Relaxed crystal structures

MgHgCd2S4 (I-42m), relaxed in r2SCAN:
{"group": "I-42m", "cell": {"a": 5.82, "c": 11.685}, "sites": [["Mg", "2a", 0, 0, 0], ["Hg", "2b", 0, 0, 0.5], ["Cd", "4d", 0, 0.5, 0.25], ["S", "8i", 0.2406, 0.2406, 0.1227]]}

Ca2MgHgS4 (I-42m), relaxed in r2SCAN:
{"group": "I-42m", "cell": {"a": 6.028, "c": 12.075}, "sites": [["Mg", "2a", 0, 0, 0], ["Hg", "2b", 0, 0, 0.5], ["Ca", "4d", 0, 0.5, 0.25], ["S", "8i", 0.2402, 0.2402, 0.1137]]}
